Relaxed structures: P-3m1 CaMg2N2(10-11) on P-3m1 SrMg2N2(10-11)

1 cell of CaMg2N2(10-11) on 1 of SrMg2N2(10-11), with [1-210] along [1-210]; the film is strained by +4.3% and +2.3% in the plane and −2.0% along its normal. The learned potential PET-MAD placed the film on the substrate, for up to three pairs of terminations. DFT then relaxed up to 6 Å on each side of the interface, with the rest of the substrate held and the rest of the film rigid, and the same atoms of each slab alone.

The interface (7 Ca, 28 Mg, 28 N and 7 Sr atoms), relaxed in r2SCAN+rVV10:
70
Lattice="3.6027 0 0 -1.8013 7.0607 0 0 0 50.4" pbc="T T F"
Mg -0.004 2.776 6.782
Sr 0.003 5.916 7.244
N 1.799 3.717 7.289
N -0.002 0.815 7.693
Mg 1.798 1.743 8.373
Mg 1.8 4.224 9.368
N -0.001 5.171 10.058
Sr 0 0.129 10.248
N 1.801 2.227 10.427
Mg -0.001 3.183 11.066
Mg 0 5.588 12.2
N 1.801 6.552 12.885
Sr 1.801 1.546 13.032
N 0 3.601 13.179
Mg 1.801 4.564 13.864
Mg 1.801 6.967 14.999
N 1.801 0.87 15.684
Sr 0 2.925 15.831
N 1.801 4.98 15.978
Mg 0 5.943 16.663
Mg 1.801 1.285 17.798
N 0 2.248 18.483
Sr 1.801 4.303 18.63
N 0 6.359 18.777
Mg 0 0.261 19.462
Mg 0.001 2.666 20.592
N 1.802 3.628 21.28
Sr 0.002 5.681 21.426
N 0.001 0.679 21.574
Mg 1.802 1.642 22.255
Mg 1.803 4.048 23.391
N 0.002 4.998 24.056
Sr 0.003 0.023 24.208
N 1.803 2.043 24.395
Mg 0.002 3.008 25.056
Mg 0.003 5.472 26.127
N 1.804 6.428 26.767
Ca 1.803 1.43 26.949
N 0.003 3.389 27.149
Mg 1.804 4.381 27.777
Mg 1.804 6.905 28.793
N 1.804 0.815 29.404
Ca 0.004 2.811 29.62
N 1.804 4.814 29.835
Mg 0.003 5.787 30.439
Mg 1.804 1.247 31.461
N 0.003 2.216 32.078
Ca 1.805 4.228 32.283
N 0.003 6.244 32.49
Mg 0.003 0.15 33.108
Mg 0.003 2.682 34.129
N 1.804 3.651 34.747
Ca 0.003 5.663 34.952
N 0.003 0.618 35.158
Mg 1.805 1.585 35.776
Mg 1.804 4.117 36.798
N 0.003 5.086 37.415
Ca 0.003 0.038 37.62
N 1.804 2.053 37.826
Mg 0.003 3.02 38.445
Mg 0.002 5.547 39.458
N 1.804 6.497 40.036
Ca 1.802 1.472 40.272
N 0.004 3.446 40.524
Mg 1.805 4.425 41.127
Mg 1.8 6.987 42.069
N 1.801 0.88 42.68
Ca 0.009 2.761 42.992
N 1.801 4.977 43.141
Mg -0.001 5.877 43.636

The strained slab of P-3m1 CaMg2N2(10-11) alone (7 Ca, 14 Mg and 14 N atoms), relaxed in r2SCAN+rVV10:
35
Lattice="3.6027 0 0 -1.8013 7.0607 0 0 0 30.72" pbc="T T F"
Mg 0.006 5.435 6.683
N 1.808 6.331 7.173
Ca 1.803 1.522 7.321
N 0.005 3.373 7.633
Mg 1.807 4.343 8.243
Mg 1.806 6.909 9.177
N 1.806 0.832 9.779
Ca 0.005 2.798 10.044
N 1.806 4.827 10.274
Mg 0.005 5.785 10.851
Mg 1.806 1.247 11.87
N 0.005 2.216 12.487
Ca 1.807 4.228 12.692
N 0.005 6.244 12.899
Mg 0.005 0.15 13.517
Mg 0.005 2.682 14.538
N 1.806 3.651 15.156
Ca 0.005 5.663 15.361
N 0.005 0.618 15.567
Mg 1.807 1.585 16.185
Mg 1.806 4.117 17.207
N 0.005 5.086 17.824
Ca 0.005 0.038 18.029
N 1.806 2.053 18.236
Mg 0.005 3.02 18.854
Mg 0.004 5.547 19.867
N 1.806 6.497 20.445
Ca 1.804 1.472 20.681
N 0.006 3.446 20.933
Mg 1.807 4.425 21.536
Mg 1.802 6.987 22.478
N 1.803 0.88 23.089
Ca 0.011 2.761 23.401
N 1.802 4.977 23.55
Mg 0.001 5.877 24.045
